Relaxed structures: P63/mmc Mg(0001) on P63/mmc CrSb(10-10)

8 cells of Mg(0001) on 3 of CrSb(10-10), with [1-100] along [0001]; the film is strained by +1.1% and −0.7% in the plane and +0.1% along its normal. The learned potential PET-MAD placed the film on the substrate, for up to three pairs of terminations. DFT then relaxed up to 6 Å on each side of the interface, with the rest of the substrate held and the rest of the film rigid, and the same atoms of each slab alone.

The interface (Cr24Mg40Sb24), relaxed in r2SCAN+rVV10:
88
Lattice="0 5.5009 0 -12.4828 0 0 0 0 40.32" pbc="T T F"
Sb -8.322 1.375 7.342
Sb -4.161 1.375 7.342
Sb 0 1.375 7.342
Cr -10.402 0 8.543
Cr -6.241 0 8.543
Cr -2.08 0 8.543
Cr -10.402 2.751 8.543
Cr -6.241 2.751 8.543
Cr -2.08 2.751 8.543
Sb -8.322 4.126 9.744
Sb -4.161 4.126 9.744
Sb 0 4.126 9.744
Sb -10.402 1.375 10.945
Sb -6.241 1.375 10.945
Sb -2.08 1.375 10.945
Cr -8.322 0 12.147
Cr -4.161 0 12.147
Cr 0 0 12.147
Cr -8.322 2.751 12.147
Cr -4.161 2.751 12.147
Cr 0 2.751 12.147
Sb -10.402 4.126 13.348
Sb -6.241 4.126 13.348
Sb -2.08 4.126 13.348
Sb -8.322 1.375 14.549
Sb -4.161 1.375 14.549
Sb 0 1.375 14.549
Cr -10.402 0.001 15.729
Cr -10.402 2.754 15.735
Cr -6.236 0.006 15.754
Cr -2.086 0.007 15.755
Cr -6.241 2.745 15.752
Cr -2.081 2.745 15.752
Sb -8.321 4.134 16.939
Sb 0 4.133 16.939
Sb -4.161 4.098 16.957
Sb -10.402 1.375 18.094
Sb -6.239 1.385 18.151
Sb -2.083 1.385 18.153
Cr -4.162 0.007 19.34
Cr -12.455 0.052 19.342
Cr -8.348 0.052 19.342
Cr -12.472 2.715 19.342
Cr -8.333 2.714 19.339
Cr -4.161 2.71 19.464
Sb -10.4 4.113 20.474
Sb -6.308 4.19 20.572
Sb -2.013 4.196 20.572
Mg -10.383 1.36 21.593
Mg -7.223 1.321 21.785
Mg -1.059 1.313 21.806
Mg -4.141 0.828 22.232
Mg -12.085 4.096 22.763
Mg -8.684 4.107 22.752
Mg -5.635 3.522 23.148
Mg -2.646 3.524 23.154
Mg -11.942 1.332 24.709
Mg -8.816 1.335 24.695
Mg -5.725 1.224 25.074
Mg -2.554 1.22 25.071
Mg -10.379 4.066 25.361
Mg -7.332 4.064 25.463
Mg -4.142 4.091 25.52
Mg -0.949 4.062 25.466
Mg -10.381 0.375 27.875
Mg -7.261 0.375 27.875
Mg -4.14 0.375 27.875
Mg -1.019 0.375 27.875
Mg -11.942 3.126 27.875
Mg -8.821 3.126 27.875
Mg -5.7 3.126 27.875
Mg -2.579 3.126 27.875
Mg -11.94 1.306 30.47
Mg -8.82 1.306 30.47
Mg -5.699 1.306 30.47
Mg -2.578 1.306 30.47
Mg -10.38 4.056 30.47
Mg -7.259 4.056 30.47
Mg -4.139 4.056 30.47
Mg -1.018 4.056 30.47
Mg -10.381 0.375 33.085
Mg -7.26 0.375 33.085
Mg -4.14 0.375 33.085
Mg -1.019 0.375 33.085
Mg -11.941 3.125 33.085
Mg -8.821 3.125 33.085
Mg -5.7 3.125 33.085
Mg -2.579 3.125 33.085

The strained slab of P63/mmc Mg(0001) alone (Mg40), relaxed in r2SCAN+rVV10:
40
Lattice="0 5.5009 0 -12.4828 0 0 0 0 24" pbc="T T F"
Mg -10.38 0.332 6.799
Mg -7.259 0.331 6.795
Mg -4.138 0.331 6.793
Mg -1.018 0.331 6.801
Mg -11.944 3.082 6.795
Mg -8.821 3.081 6.798
Mg -5.699 3.082 6.797
Mg -2.576 3.08 6.794
Mg -11.94 1.27 9.41
Mg -8.82 1.269 9.41
Mg -5.698 1.27 9.409
Mg -2.579 1.272 9.409
Mg -10.381 4.02 9.41
Mg -7.259 4.02 9.41
Mg -4.138 4.024 9.409
Mg -1.018 4.02 9.411
Mg -10.381 0.326 11.997
Mg -7.261 0.326 11.997
Mg -4.14 0.326 11.997
Mg -1.019 0.326 11.997
Mg -11.942 3.076 11.997
Mg -8.821 3.076 11.997
Mg -5.7 3.076 11.997
Mg -2.58 3.076 11.997
Mg -11.94 1.256 14.593
Mg -8.82 1.256 14.593
Mg -5.699 1.256 14.593
Mg -2.578 1.256 14.593
Mg -10.38 4.007 14.593
Mg -7.259 4.007 14.593
Mg -4.139 4.007 14.593
Mg -1.018 4.007 14.593
Mg -10.381 0.325 17.207
Mg -7.26 0.325 17.207
Mg -4.14 0.325 17.207
Mg -1.019 0.325 17.207
Mg -11.941 3.076 17.207
Mg -8.821 3.076 17.207
Mg -5.7 3.076 17.207
Mg -2.579 3.076 17.207
